Relaxed structures from a DFT study of the etch step (*Ge)(*GeH)(*Si)Si(OH) + HBr(g) → (*GeH)(*Si)SiBr(OH) + *GeH (HBr breaking the Si-Ge back bond) on Si0.5Ge0.5(100), with OH on each dimer's Si and H on its Ge, on alternate sides of the row

They can include metastable forms, forms that only their symmetry keeps from distorting, and reference structures, such as a clean host or a free molecule. Many lattices were held, and may come from another functional. Learned potentials proposed many of the starting structures, and made any amorphous part.

A slab (1 Br, 28 Ge, 25 H, 4 O and 28 Si atoms), relaxed in r2SCAN+rVV10 with the first 32 atoms held:
86
Lattice="11.0667 0 0 0 11.0667 0 0 0 27.5" pbc="T T F"
H 3.598 0.842 6.015
H 9.121 0.841 6.005
H 4.704 1.916 6.021
H 10.257 1.954 6.036
H 0.807 3.582 6.037
H 6.372 3.599 6.017
H 1.93 4.685 6.029
H 7.483 4.721 6.046
H 9.133 6.326 6.044
H 3.584 6.371 6
H 4.724 7.489 6.036
H 10.237 7.505 6.044
H 0.831 9.102 6.049
H 6.342 9.119 6.042
H 1.928 10.234 6.017
H 7.467 10.225 6.018
Ge 2.767 0 6.959
Ge 8.3 0 6.959
Si 0 2.767 6.959
Ge 5.533 2.767 6.959
Ge 2.767 5.533 6.959
Si 8.3 5.533 6.959
Si 0 8.3 6.959
Si 5.533 8.3 6.959
Si 1.383 1.383 8.343
Ge 6.917 1.383 8.343
Si 4.15 4.15 8.343
Ge 9.683 4.15 8.343
Si 1.383 6.917 8.343
Si 6.917 6.917 8.343
Ge 4.15 9.683 8.343
Ge 9.683 9.683 8.343
Si 2.722 2.809 9.672
Si 0.051 5.517 9.705
Ge 5.536 5.531 9.726
Ge 2.754 8.277 9.746
Si 8.253 8.305 9.689
Si 5.546 11.051 9.718
Ge 0.003 0.04 9.766
Ge 8.334 2.737 9.791
Ge 4.111 1.387 10.994
Ge 9.662 6.907 10.993
Si 1.368 4.13 11.129
Si 6.935 4.158 11.072
Si 1.4 9.696 11.073
Si 9.717 1.393 11.231
Ge 4.164 6.918 11.228
Ge 6.903 9.67 11.173
Ge 5.535 2.769 12.386
Si 8.282 5.538 12.366
Ge 11.049 8.325 12.39
Si 2.775 11.046 12.374
Si 0.042 2.761 12.563
Ge 2.728 5.493 12.618
Si 5.536 8.309 12.649
Ge 8.336 11.061 12.644
Si 1.448 1.288 13.809
Ge 9.648 4.224 13.848
Si 6.99 6.847 13.846
Si 9.765 9.617 13.938
Si 4.09 9.767 13.864
Ge 6.824 1.418 13.959
Ge 4.21 4.076 13.962
Ge 1.294 6.978 13.951
Ge 3.243 2.17 15.146
Si 6.076 5.061 15.089
Ge 8.807 7.769 15.136
Ge 2.255 8.889 15.14
Si 0.486 10.615 15.092
Si 4.989 0.442 15.158
Ge 7.797 3.307 15.155
Si 10.534 6.017 15.155
H 2.776 2.516 16.58
H 8.203 3.001 16.612
H 8.366 8.117 16.58
H 2.649 8.543 16.597
O 0.01 11.064 16.616
O 5.638 5.476 16.674
O 10.853 5.462 16.683
O 5.337 10.998 16.691
H 0.59 0.6 17.093
H 6.154 6.178 17.089
H 5.54 0.643 17.315
H 0.231 6.066 17.287
H 5.509 4.169 17.69
Br 5.434 2.984 18.57

A slab (1 Br, 28 Ge, 25 H, 4 O and 28 Si atoms), relaxed in r2SCAN+rVV10 with the first 32 atoms held:
86
Lattice="11.0667 0 0 0 11.0667 0 0 0 27.5" pbc="T T F"
H 3.598 0.842 6.015
H 9.121 0.841 6.005
H 4.704 1.916 6.021
H 10.257 1.954 6.036
H 0.807 3.582 6.037
H 6.372 3.599 6.017
H 1.93 4.685 6.029
H 7.483 4.721 6.046
H 9.133 6.326 6.044
H 3.584 6.371 6
H 4.724 7.489 6.036
H 10.237 7.505 6.044
H 0.831 9.102 6.049
H 6.342 9.119 6.042
H 1.928 10.234 6.017
H 7.467 10.225 6.018
Ge 2.767 0 6.959
Ge 8.3 0 6.959
Si 0 2.767 6.959
Ge 5.533 2.767 6.959
Ge 2.767 5.533 6.959
Si 8.3 5.533 6.959
Si 0 8.3 6.959
Si 5.533 8.3 6.959
Si 1.383 1.383 8.343
Ge 6.917 1.383 8.343
Si 4.15 4.15 8.343
Ge 9.683 4.15 8.343
Si 1.383 6.917 8.343
Si 6.917 6.917 8.343
Ge 4.15 9.683 8.343
Ge 9.683 9.683 8.343
Si 2.729 2.809 9.674
Si 0.055 5.516 9.702
Ge 5.543 5.516 9.724
Ge 2.752 8.278 9.736
Si 8.253 8.309 9.69
Si 5.547 11.056 9.726
Ge 0 0.043 9.767
Ge 8.326 2.736 9.797
Ge 4.108 1.39 11.011
Ge 9.661 6.899 10.982
Si 1.374 4.125 11.125
Si 6.925 4.149 11.095
Si 1.401 9.693 11.061
Si 9.716 1.399 11.236
Ge 4.184 6.928 11.199
Ge 6.909 9.682 11.18
Ge 5.534 2.744 12.449
Si 8.297 5.527 12.36
Ge 11.042 8.327 12.37
Si 2.778 11.028 12.369
Si 0.04 2.775 12.561
Ge 2.707 5.54 12.596
Si 5.556 8.289 12.635
Ge 8.324 0.024 12.666
Si 1.421 1.259 13.779
Si 7.012 6.828 13.826
Si 4.102 9.732 13.838
Ge 9.64 4.213 13.852
Ge 4.371 4.313 13.92
Ge 1.28 6.999 13.949
Si 9.756 9.609 13.914
Ge 6.842 1.453 14.053
H 3.407 3.424 15.004
Si 10.532 6.012 15.141
Ge 8.812 7.773 15.122
Ge 2.262 8.891 15.135
Si 0.467 10.594 15.071
Si 5.06 0.316 15.201
Ge 7.829 3.338 15.275
Si 6.173 5.148 15.292
Ge 3.135 1.801 15.392
O 10.875 5.428 16.649
H 8.355 8.14 16.553
H 2.655 8.538 16.588
O 11.024 11.046 16.579
H 8.41 2.992 16.651
O 5.79 5.88 16.716
O 5.419 10.703 16.653
H 2.473 1.969 16.777
H 5.973 6.826 16.755
H 0.522 0.565 17.093
H 5.622 0.329 17.31
Br 5.36 2.784 17.298
H 0.156 6.036 17.309

A slab (1 Br, 28 Ge, 25 H, 4 O and 28 Si atoms), relaxed in r2SCAN+rVV10 with the first 32 atoms held:
86
Lattice="11.0667 0 0 0 11.0667 0 0 0 27.5" pbc="T T F"
H 3.598 0.842 6.015
H 9.121 0.841 6.005
H 4.704 1.916 6.021
H 10.257 1.954 6.036
H 0.807 3.582 6.037
H 6.372 3.599 6.017
H 1.93 4.685 6.029
H 7.483 4.721 6.046
H 9.133 6.326 6.044
H 3.584 6.371 6
H 4.724 7.489 6.036
H 10.237 7.505 6.044
H 0.831 9.102 6.049
H 6.342 9.119 6.042
H 1.928 10.234 6.017
H 7.467 10.225 6.018
Ge 2.767 0 6.959
Ge 8.3 0 6.959
Si 0 2.767 6.959
Ge 5.533 2.767 6.959
Ge 2.767 5.533 6.959
Si 8.3 5.533 6.959
Si 0 8.3 6.959
Si 5.533 8.3 6.959
Si 1.383 1.383 8.343
Ge 6.917 1.383 8.343
Si 4.15 4.15 8.343
Ge 9.683 4.15 8.343
Si 1.383 6.917 8.343
Si 6.917 6.917 8.343
Ge 4.15 9.683 8.343
Ge 9.683 9.683 8.343
Si 2.714 2.811 9.671
Si 0.043 5.519 9.709
Ge 5.544 5.523 9.726
Ge 2.76 8.279 9.737
Si 8.256 8.294 9.693
Si 5.549 11.046 9.72
Ge 0.004 0.045 9.766
Ge 8.335 2.745 9.794
Ge 4.099 1.382 10.983
Ge 9.643 6.884 11.016
Si 1.362 4.134 11.13
Si 6.935 4.155 11.091
Si 1.4 9.69 11.058
Si 9.725 1.408 11.233
Ge 4.171 6.918 11.21
Ge 6.904 9.658 11.175
Ge 5.495 2.77 12.388
Si 8.258 5.533 12.424
Ge 11.054 8.319 12.368
Si 2.776 11.035 12.363
Ge 8.34 0.001 12.619
Si 0.026 2.797 12.588
Ge 2.729 5.496 12.608
Si 5.545 8.28 12.655
Si 1.436 1.281 13.787
Si 4.069 9.717 13.841
Ge 6.821 1.43 13.921
Ge 9.608 4.216 13.928
Ge 4.544 4.435 13.893
Si 7.004 6.873 13.914
Ge 1.279 6.969 13.938
Si 9.787 9.639 13.888
Si 5.073 0.329 15.118
H 3.65 3.444 15.051
Ge 8.844 7.843 15.129
Ge 2.231 8.879 15.138
Si 0.479 10.616 15.066
Ge 7.759 3.246 15.239
Si 10.528 6.044 15.187
Ge 3.19 1.888 15.299
Si 6.373 5.285 15.584
H 8.419 8.284 16.547
O 11.031 0.003 16.578
H 8.263 2.739 16.61
H 2.621 8.572 16.601
O 5.491 10.83 16.617
O 10.95 5.536 16.703
H 2.706 2.1 16.76
O 7.468 5.609 16.824
Br 4.501 5.884 16.866
H 6.139 0.275 17.112
H 0.53 0.6 17.076
H 0.554 6.053 17.161
H 7.235 6.314 17.438

A slab (1 Br, 28 Ge, 25 H, 4 O and 28 Si atoms), relaxed in r2SCAN+rVV10 with the first 32 atoms held:
86
Lattice="11.0667 0 0 0 11.0667 0 0 0 27.5" pbc="T T F"
H 3.598 0.842 6.015
H 9.121 0.841 6.005
H 4.704 1.916 6.021
H 10.257 1.954 6.036
H 0.807 3.582 6.037
H 6.372 3.599 6.017
H 1.93 4.685 6.029
H 7.483 4.721 6.046
H 9.133 6.326 6.044
H 3.584 6.371 6
H 4.724 7.489 6.036
H 10.237 7.505 6.044
H 0.831 9.102 6.049
H 6.342 9.119 6.042
H 1.928 10.234 6.017
H 7.467 10.225 6.018
Ge 2.767 0 6.959
Ge 8.3 0 6.959
Si 0 2.767 6.959
Ge 5.533 2.767 6.959
Ge 2.767 5.533 6.959
Si 8.3 5.533 6.959
Si 0 8.3 6.959
Si 5.533 8.3 6.959
Si 1.383 1.383 8.343
Ge 6.917 1.383 8.343
Si 4.15 4.15 8.343
Ge 9.683 4.15 8.343
Si 1.383 6.917 8.343
Si 6.917 6.917 8.343
Ge 4.15 9.683 8.343
Ge 9.683 9.683 8.343
Si 2.72 2.811 9.673
Si 0.052 5.516 9.704
Ge 5.537 5.529 9.724
Ge 2.754 8.277 9.746
Si 8.254 8.304 9.689
Si 5.546 11.052 9.717
Ge 0.002 0.042 9.765
Ge 8.333 2.737 9.792
Ge 4.109 1.387 10.992
Ge 9.664 6.903 10.992
Si 1.363 4.128 11.134
Si 6.934 4.158 11.073
Si 1.397 9.697 11.069
Si 9.719 1.395 11.233
Ge 4.163 6.912 11.225
Ge 6.903 9.672 11.17
Ge 5.527 2.775 12.387
Si 8.288 5.534 12.365
Ge 11.05 8.324 12.387
Si 2.769 11.049 12.369
Si 0.038 2.761 12.576
Ge 2.721 5.491 12.621
Si 5.535 8.307 12.637
Ge 8.34 11.061 12.642
Si 1.446 1.281 13.819
Si 6.99 6.847 13.829
Si 4.082 9.758 13.843
Ge 6.83 1.429 13.95
Ge 9.654 4.237 13.867
Si 9.762 9.609 13.936
Ge 4.195 4.069 13.971
Ge 1.296 6.984 13.952
Si 5.006 0.416 15.128
Si 6.053 5.084 15.081
Ge 8.796 7.764 15.136
Ge 2.26 8.888 15.143
Si 0.482 10.605 15.095
Ge 3.255 2.144 15.155
Ge 7.78 3.33 15.162
Si 10.543 6.042 15.179
H 2.817 2.475 16.602
H 8.159 3.006 16.627
O 5.578 5.573 16.631
H 8.344 8.126 16.572
H 2.669 8.54 16.592
O 5.375 10.908 16.64
O 11.052 11.056 16.611
O 10.858 5.627 16.74
H 0.721 5.568 17.009
H 0.601 0.512 17.136
H 6.153 6.2 17.086
H 5.888 0.418 17.214
H 4.117 5.475 17.348
Br 2.873 5.382 18.143

A slab (1 Br, 28 Ge, 25 H, 4 O and 28 Si atoms), relaxed in r2SCAN+rVV10 with the first 32 atoms held:
86
Lattice="11.0667 0 0 0 11.0667 0 0 0 27.5" pbc="T T F"
H 3.598 0.842 6.015
H 9.121 0.841 6.005
H 4.704 1.916 6.021
H 10.257 1.954 6.036
H 0.807 3.582 6.037
H 6.372 3.599 6.017
H 1.93 4.685 6.029
H 7.483 4.721 6.046
H 9.133 6.326 6.044
H 3.584 6.371 6
H 4.724 7.489 6.036
H 10.237 7.505 6.044
H 0.831 9.102 6.049
H 6.342 9.119 6.042
H 1.928 10.234 6.017
H 7.467 10.225 6.018
Ge 2.767 0 6.959
Ge 8.3 0 6.959
Si 0 2.767 6.959
Ge 5.533 2.767 6.959
Ge 2.767 5.533 6.959
Si 8.3 5.533 6.959
Si 0 8.3 6.959
Si 5.533 8.3 6.959
Si 1.383 1.383 8.343
Ge 6.917 1.383 8.343
Si 4.15 4.15 8.343
Ge 9.683 4.15 8.343
Si 1.383 6.917 8.343
Si 6.917 6.917 8.343
Ge 4.15 9.683 8.343
Ge 9.683 9.683 8.343
Si 2.723 2.809 9.672
Si 0.051 5.517 9.704
Ge 5.536 5.532 9.726
Ge 2.755 8.277 9.746
Si 8.254 8.304 9.689
Si 5.548 11.049 9.718
Ge 0.003 0.041 9.765
Ge 8.333 2.738 9.791
Ge 4.112 1.386 10.992
Ge 9.662 6.905 10.993
Si 1.368 4.13 11.128
Si 6.934 4.16 11.071
Si 1.4 9.697 11.069
Si 9.715 1.392 11.231
Ge 4.167 6.919 11.227
Ge 6.905 9.669 11.174
Ge 5.536 2.768 12.383
Si 8.282 5.539 12.368
Ge 11.048 8.328 12.385
Si 2.776 11.046 12.372
Si 0.04 2.761 12.561
Ge 2.729 5.493 12.614
Ge 8.336 11.059 12.645
Si 5.537 8.309 12.651
Si 1.447 1.287 13.805
Ge 9.647 4.224 13.848
Si 6.991 6.846 13.851
Ge 1.297 6.984 13.939
Si 9.766 9.614 13.938
Si 4.09 9.768 13.863
Ge 6.825 1.419 13.957
Ge 4.209 4.074 13.959
Ge 3.238 2.171 15.145
Si 6.07 5.061 15.091
Si 10.549 6.015 15.148
Ge 8.814 7.764 15.139
Ge 2.253 8.89 15.137
Si 0.484 10.618 15.09
Si 4.988 0.444 15.157
Ge 7.797 3.308 15.158
O 0.007 0.009 16.611
H 2.766 2.52 16.577
H 8.206 2.993 16.612
H 8.372 8.12 16.581
H 2.647 8.536 16.592
O 10.903 5.447 16.664
O 5.615 5.481 16.67
O 5.337 10.998 16.688
H 0.581 0.622 17.081
H 6.133 6.179 17.09
H 5.538 0.641 17.314
H 0.316 6.034 17.255
H 5.478 4.169 17.684
Br 5.412 2.986 18.566

A slab (1 Br, 28 Ge, 25 H, 4 O and 28 Si atoms), relaxed in r2SCAN+rVV10 with the first 32 atoms held:
86
Lattice="11.0667 0 0 0 11.0667 0 0 0 27.5" pbc="T T F"
H 3.598 0.842 6.015
H 9.121 0.841 6.005
H 4.704 1.916 6.021
H 10.257 1.954 6.036
H 0.807 3.582 6.037
H 6.372 3.599 6.017
H 1.93 4.685 6.029
H 7.483 4.721 6.046
H 9.133 6.326 6.044
H 3.584 6.371 6
H 4.724 7.489 6.036
H 10.237 7.505 6.044
H 0.831 9.102 6.049
H 6.342 9.119 6.042
H 1.928 10.234 6.017
H 7.467 10.225 6.018
Ge 2.767 0 6.959
Ge 8.3 0 6.959
Si 0 2.767 6.959
Ge 5.533 2.767 6.959
Ge 2.767 5.533 6.959
Si 8.3 5.533 6.959
Si 0 8.3 6.959
Si 5.533 8.3 6.959
Si 1.383 1.383 8.343
Ge 6.917 1.383 8.343
Si 4.15 4.15 8.343
Ge 9.683 4.15 8.343
Si 1.383 6.917 8.343
Si 6.917 6.917 8.343
Ge 4.15 9.683 8.343
Ge 9.683 9.683 8.343
Si 2.719 2.811 9.673
Si 0.052 5.516 9.705
Ge 5.536 5.53 9.724
Ge 2.754 8.277 9.747
Si 8.254 8.304 9.689
Si 5.545 11.052 9.717
Ge 0.003 0.04 9.765
Ge 8.334 2.737 9.792
Ge 4.107 1.387 10.992
Ge 9.665 6.905 10.993
Si 1.363 4.128 11.134
Si 6.934 4.159 11.071
Si 1.397 9.696 11.071
Si 9.72 1.394 11.232
Ge 4.162 6.912 11.225
Ge 6.902 9.671 11.169
Ge 5.526 2.776 12.384
Si 8.287 5.535 12.364
Ge 11.05 8.324 12.391
Si 2.767 11.049 12.371
Si 0.038 2.761 12.576
Ge 2.72 5.492 12.621
Si 5.534 8.307 12.638
Ge 8.34 11.059 12.639
Si 1.445 1.282 13.82
Si 6.989 6.847 13.829
Si 4.081 9.758 13.846
Ge 6.83 1.428 13.945
Ge 9.651 4.235 13.865
Si 9.762 9.609 13.938
Ge 4.196 4.072 13.971
Ge 1.294 6.981 13.956
Si 5.006 0.42 15.126
Si 6.056 5.081 15.081
Ge 8.795 7.765 15.138
Ge 2.26 8.888 15.147
Si 0.482 10.604 15.097
Ge 3.255 2.148 15.153
Ge 7.779 3.326 15.16
Si 10.539 6.037 15.182
H 2.821 2.481 16.601
H 8.156 3.003 16.626
O 5.593 5.567 16.636
H 8.342 8.126 16.573
H 2.668 8.546 16.597
O 5.374 10.918 16.641
O 11.053 11.051 16.615
O 10.849 5.614 16.741
H 0.712 5.564 17.012
H 6.168 6.201 17.082
H 5.884 0.432 17.215
H 0.619 0.463 17.159
H 4.128 5.507 17.341
Br 2.882 5.456 18.138

A slab (1 Br, 28 Ge, 25 H, 4 O and 28 Si atoms), relaxed in r2SCAN+rVV10 with the first 32 atoms held:
86
Lattice="11.0667 0 0 0 11.0667 0 0 0 27.5" pbc="T T F"
H 3.598 0.842 6.015
H 9.121 0.841 6.005
H 4.704 1.916 6.021
H 10.257 1.954 6.036
H 0.807 3.582 6.037
H 6.372 3.599 6.017
H 1.93 4.685 6.029
H 7.483 4.721 6.046
H 9.133 6.326 6.044
H 3.584 6.371 6
H 4.724 7.489 6.036
H 10.237 7.505 6.044
H 0.831 9.102 6.049
H 6.342 9.119 6.042
H 1.928 10.234 6.017
H 7.467 10.225 6.018
Ge 2.767 0 6.959
Ge 8.3 0 6.959
Si 0 2.767 6.959
Ge 5.533 2.767 6.959
Ge 2.767 5.533 6.959
Si 8.3 5.533 6.959
Si 0 8.3 6.959
Si 5.533 8.3 6.959
Si 1.383 1.383 8.343
Ge 6.917 1.383 8.343
Si 4.15 4.15 8.343
Ge 9.683 4.15 8.343
Si 1.383 6.917 8.343
Si 6.917 6.917 8.343
Ge 4.15 9.683 8.343
Ge 9.683 9.683 8.343
Si 2.723 2.809 9.672
Si 0.051 5.517 9.706
Ge 5.534 5.533 9.726
Ge 2.754 8.278 9.746
Si 8.255 8.303 9.689
Si 5.548 11.048 9.719
Ge 0.003 0.041 9.766
Ge 8.333 2.74 9.791
Ge 4.113 1.386 10.992
Ge 9.663 6.905 10.997
Si 1.369 4.129 11.13
Si 6.934 4.162 11.071
Si 1.4 9.697 11.071
Si 9.717 1.395 11.23
Ge 4.163 6.918 11.228
Ge 6.907 9.666 11.175
Ge 5.538 2.77 12.384
Si 8.278 5.541 12.371
Ge 11.053 8.325 12.39
Si 2.774 11.048 12.372
Si 0.042 2.763 12.565
Ge 2.729 5.491 12.619
Ge 8.341 11.06 12.641
Si 5.538 8.303 12.651
Si 1.45 1.289 13.811
Ge 9.648 4.227 13.85
Si 6.988 6.844 13.863
Si 9.769 9.614 13.935
Si 4.09 9.765 13.857
Ge 6.827 1.415 13.954
Ge 4.218 4.081 13.963
Ge 1.293 6.975 13.953
Ge 3.251 2.17 15.142
Si 6.096 5.04 15.11
Ge 8.804 7.779 15.141
Ge 2.256 8.889 15.136
Si 0.485 10.617 15.092
Si 4.99 0.436 15.152
Ge 7.81 3.29 15.162
Si 10.525 6.026 15.16
H 2.793 2.512 16.581
H 8.214 2.982 16.618
H 8.376 8.14 16.582
H 2.66 8.542 16.593
O 0.006 11.064 16.615
O 5.799 5.379 16.741
O 10.845 5.465 16.686
O 5.333 10.982 16.681
H 5.214 6.118 16.945
H 0.575 0.612 17.088
H 5.543 0.621 17.311
H 11.043 6.117 17.364
H 5.638 4.036 17.766
Br 5.523 2.856 18.637

A slab (1 Br, 28 Ge, 25 H, 4 O and 28 Si atoms), relaxed in r2SCAN+rVV10 with the first 32 atoms held:
86
Lattice="11.0667 0 0 0 11.0667 0 0 0 27.5" pbc="T T F"
H 3.598 0.842 6.015
H 9.121 0.841 6.005
H 4.704 1.916 6.021
H 10.257 1.954 6.036
H 0.807 3.582 6.037
H 6.372 3.599 6.017
H 1.93 4.685 6.029
H 7.483 4.721 6.046
H 9.133 6.326 6.044
H 3.584 6.371 6
H 4.724 7.489 6.036
H 10.237 7.505 6.044
H 0.831 9.102 6.049
H 6.342 9.119 6.042
H 1.928 10.234 6.017
H 7.467 10.225 6.018
Ge 2.767 0 6.959
Ge 8.3 0 6.959
Si 0 2.767 6.959
Ge 5.533 2.767 6.959
Ge 2.767 5.533 6.959
Si 8.3 5.533 6.959
Si 0 8.3 6.959
Si 5.533 8.3 6.959
Si 1.383 1.383 8.343
Ge 6.917 1.383 8.343
Si 4.15 4.15 8.343
Ge 9.683 4.15 8.343
Si 1.383 6.917 8.343
Si 6.917 6.917 8.343
Ge 4.15 9.683 8.343
Ge 9.683 9.683 8.343
Si 2.725 2.805 9.666
Si 0.019 5.529 9.698
Ge 5.538 5.536 9.727
Ge 2.77 8.279 9.744
Si 8.254 8.296 9.703
Si 5.558 11.022 9.724
Ge 0.002 0.046 9.764
Ge 8.331 2.757 9.79
Ge 4.121 1.367 10.971
Ge 9.635 6.893 11.038
Si 1.331 4.13 11.081
Si 6.943 4.185 11.083
Si 1.415 9.702 11.053
Si 9.714 1.412 11.22
Ge 4.179 6.922 11.239
Ge 6.901 9.63 11.214
Ge 5.541 2.765 12.337
Ge 0.002 8.338 12.364
Si 2.786 11.048 12.367
Ge 2.666 5.5 12.532
Si 8.246 5.542 12.461
Ge 8.335 0.019 12.623
Si 0.051 2.77 12.558
Si 5.552 8.251 12.746
Si 1.479 1.312 13.805
Ge 4.11 4.036 13.788
Ge 6.816 1.45 13.936
Ge 9.674 4.223 13.878
Ge 1.328 7.004 13.929
Si 9.824 9.689 13.871
Si 4.097 9.774 13.865
Si 7.041 6.837 14.053
H 5.083 5.01 14.471
Si 4.996 0.46 15.14
Ge 3.264 2.208 15.141
Si 10.554 6.091 15.115
Ge 8.899 7.913 15.12
Ge 2.267 8.911 15.142
Si 0.513 10.65 15.071
Ge 7.916 3.187 15.251
Si 6.889 5.289 15.946
O -0.001 0.016 16.589
H 2.806 2.588 16.568
H 8.517 2.598 16.554
H 8.556 8.33 16.562
H 2.648 8.55 16.597
O 10.784 5.539 16.684
O 5.356 10.977 16.66
H 0.579 0.592 17.096
H 8.877 5.507 17.089
O 7.937 5.75 17.128
H 5.837 0.502 17.246
Br 5.001 5.31 17.174
H 0.184 6.132 17.284

A slab (1 Br, 28 Ge, 25 H, 4 O and 28 Si atoms), relaxed in r2SCAN+rVV10 with the first 32 atoms held:
86
Lattice="11.0667 0 0 0 11.0667 0 0 0 27.5" pbc="T T F"
H 3.598 0.842 6.015
H 9.121 0.841 6.005
H 4.704 1.916 6.021
H 10.257 1.954 6.036
H 0.807 3.582 6.037
H 6.372 3.599 6.017
H 1.93 4.685 6.029
H 7.483 4.721 6.046
H 9.133 6.326 6.044
H 3.584 6.371 6
H 4.724 7.489 6.036
H 10.237 7.505 6.044
H 0.831 9.102 6.049
H 6.342 9.119 6.042
H 1.928 10.234 6.017
H 7.467 10.225 6.018
Ge 2.767 0 6.959
Ge 8.3 0 6.959
Si 0 2.767 6.959
Ge 5.533 2.767 6.959
Ge 2.767 5.533 6.959
Si 8.3 5.533 6.959
Si 0 8.3 6.959
Si 5.533 8.3 6.959
Si 1.383 1.383 8.343
Ge 6.917 1.383 8.343
Si 4.15 4.15 8.343
Ge 9.683 4.15 8.343
Si 1.383 6.917 8.343
Si 6.917 6.917 8.343
Ge 4.15 9.683 8.343
Ge 9.683 9.683 8.343
Si 2.72 2.806 9.667
Si 0.023 5.528 9.699
Ge 5.543 5.533 9.727
Ge 2.768 8.278 9.744
Si 8.254 8.294 9.701
Si 5.556 11.024 9.72
Ge 0.001 0.05 9.764
Ge 8.333 2.755 9.793
Ge 4.115 1.365 10.966
Ge 9.638 6.892 11.033
Si 1.329 4.128 11.09
Si 6.95 4.185 11.088
Si 1.412 9.706 11.05
Si 9.715 1.412 11.228
Ge 4.181 6.919 11.232
Ge 6.902 9.637 11.204
Ge 5.536 2.762 12.327
Ge 11.058 8.348 12.355
Si 2.783 11.047 12.368
Ge 2.666 5.509 12.534
Si 8.267 5.536 12.465
Ge 8.332 0.015 12.625
Si 0.041 2.776 12.576
Si 5.548 8.263 12.726
Si 1.471 1.306 13.806
Ge 4.095 4.018 13.782
Ge 6.803 1.443 13.924
Ge 9.672 4.226 13.927
Ge 1.297 7.001 13.906
Si 9.815 9.682 13.884
Si 4.086 9.764 13.866
Si 7.045 6.86 14.011
H 5.095 4.963 14.482
Si 4.993 0.447 15.134
Ge 3.259 2.191 15.143
Ge 8.915 7.881 15.128
Ge 2.251 8.893 15.133
Si 0.509 10.644 15.074
Ge 7.877 3.181 15.247
Si 10.588 6.071 15.185
Si 6.79 5.287 15.834
O 0.004 0.015 16.593
H 2.809 2.585 16.57
H 8.41 2.621 16.588
H 8.512 8.328 16.555
H 2.634 8.528 16.588
O 11.061 5.611 16.703
O 5.374 10.973 16.655
O 7.981 5.631 16.937
H 0.798 6.023 17.034
H 0.564 0.632 17.075
Br 4.936 5.455 17.139
H 5.879 0.502 17.216
H 7.88 6.402 17.505

A slab (1 Br, 28 Ge, 25 H, 4 O and 28 Si atoms), relaxed in r2SCAN+rVV10 with the first 32 atoms held:
86
Lattice="11.0667 0 0 0 11.0667 0 0 0 27.5" pbc="T T F"
H 3.598 0.842 6.015
H 9.121 0.841 6.006
H 4.704 1.916 6.021
H 10.257 1.954 6.036
H 0.807 3.582 6.037
H 6.372 3.599 6.017
H 1.93 4.685 6.029
H 7.483 4.721 6.046
H 9.133 6.326 6.044
H 3.584 6.371 6
H 4.724 7.488 6.036
H 10.237 7.505 6.044
H 0.831 9.102 6.049
H 6.342 9.119 6.042
H 1.928 10.234 6.017
H 7.467 10.225 6.018
Ge 2.767 0 6.959
Ge 8.3 0 6.959
Si 0 2.767 6.959
Ge 5.533 2.767 6.959
Ge 2.767 5.533 6.959
Si 8.3 5.533 6.959
Si 0 8.3 6.959
Si 5.533 8.3 6.959
Si 1.383 1.383 8.343
Ge 6.917 1.383 8.343
Si 4.15 4.15 8.343
Ge 9.683 4.15 8.343
Si 1.383 6.917 8.343
Si 6.917 6.917 8.343
Ge 4.15 9.683 8.343
Ge 9.683 9.683 8.343
Si 2.723 2.807 9.668
Si 0.023 5.528 9.7
Ge 5.537 5.536 9.727
Ge 2.767 8.278 9.744
Si 8.256 8.295 9.703
Si 5.557 11.023 9.722
Ge 0.002 0.044 9.766
Ge 8.332 2.755 9.791
Ge 4.118 1.366 10.97
Ge 9.642 6.895 11.037
Si 1.334 4.132 11.091
Si 6.944 4.183 11.081
Si 1.412 9.7 11.058
Si 9.716 1.413 11.222
Ge 4.174 6.919 11.238
Ge 6.903 9.634 11.209
Ge 5.542 2.761 12.336
Ge 0.006 8.331 12.375
Si 2.784 11.048 12.369
Si 8.257 5.537 12.452
Ge 8.335 0.02 12.623
Si 0.046 2.773 12.564
Ge 2.664 5.508 12.551
Si 5.545 8.26 12.731
Si 1.475 1.31 13.806
Ge 4.106 4.021 13.791
Ge 6.813 1.446 13.937
Ge 9.684 4.24 13.892
Si 9.825 9.693 13.876
Si 4.091 9.771 13.866
Si 7.045 6.853 14.013
Ge 1.318 7 13.955
H 5.101 4.962 14.501
Si 4.996 0.451 15.14
Ge 3.262 2.195 15.145
Ge 8.904 7.902 15.107
Si 0.516 10.649 15.078
Ge 7.913 3.189 15.238
Si 10.566 6.091 15.177
Ge 2.267 8.909 15.154
Si 6.826 5.282 15.854
H 8.507 8.337 16.541
O 11.063 0.028 16.59
H 2.811 2.586 16.571
H 8.467 2.632 16.574
H 2.661 8.563 16.606
O 10.959 5.67 16.724
O 5.364 10.972 16.661
O 8.011 5.662 16.982
H 0.612 0.539 17.125
H 5.835 0.513 17.24
Br 4.99 5.429 17.173
H 10.173 5.42 17.229
H 7.821 6.433 17.531
